Relaxed structures from a DFT study of the aqueous cleavage of the In-O bond of [In(OH)3-OSi(OH)3]⁻ (a cluster model of a silicate of In) by acid hydrolysis with H3O⁺; 3 further explicit waters, hydrolysis

They can include metastable forms and fragments. Learned potentials proposed many of the starting structures.

The reactants' complex (15 H, 1 In, 11 O and 1 Si atoms, singlet), relaxed in B3LYP-D4 in a continuum of water:
28
pbc="F F F"
O 0.622 -0.489 -2.646
Si 0.891 0.944 -1.835
O 2.446 1.035 -1.333
O 0.783 2.202 -2.895
O -0.198 0.996 -0.667
In -0.89 -0.422 0.688
O -2.916 -0.729 0.962
O -0.944 -1.991 -0.997
O -0.847 1.22 2.258
O 2.756 0.035 1.163
O -3.628 -1.804 -1.367
O 1.607 2.214 2.328
O 0.641 -1.442 1.652
H 1.261 -0.779 -3.314
H 2.639 0.643 -0.443
H -0.038 2.287 -3.401
H -3.325 0.057 1.353
H -0.41 -1.615 -1.738
H -1.069 0.911 3.151
H -1.884 -2.039 -1.312
H 2.006 -0.611 1.362
H 3.573 -0.369 1.492
H -3.537 -1.378 -0.468
H 0.07 1.63 2.322
H 2.125 1.479 1.912
H 1.686 2.959 1.712
H -4.144 -2.611 -1.221
H 0.722 -2.334 1.281

The products' complex (15 H, 1 In, 11 O and 1 Si atoms, singlet), relaxed in B3LYP-D4 in a continuum of water:
28
pbc="F F F"
O -2.369 -1.324 -2.25
Si -1.78 0.053 -1.571
O -1.998 0.137 0.04
O -2.59 1.373 -2.122
O -0.207 0.025 -1.992
In 1.485 -0.119 1.353
O 0.683 1.714 2.475
O 1.537 1.002 -0.41
O -0.357 -1.079 1.573
O 1.154 -2.337 -2.082
O -1.588 2.502 1.352
O 3.06 -0.313 2.661
O 2.31 -1.949 0.27
H -3.322 -1.49 -2.193
H -1.366 -0.404 0.647
H -2.641 1.512 -3.079
H -0.178 2.05 2.08
H 1.366 1.936 -0.217
H -0.278 -2.017 1.343
H 0.499 1.537 3.411
H 0.527 -3.076 -2.059
H 0.594 -1.523 -2.138
H -1.436 3.202 0.699
H -1.811 1.697 0.822
H 0.48 0.476 -1.371
H 3.068 0.445 3.266
H 3.267 -1.903 0.116
H 1.89 -2.127 -0.625
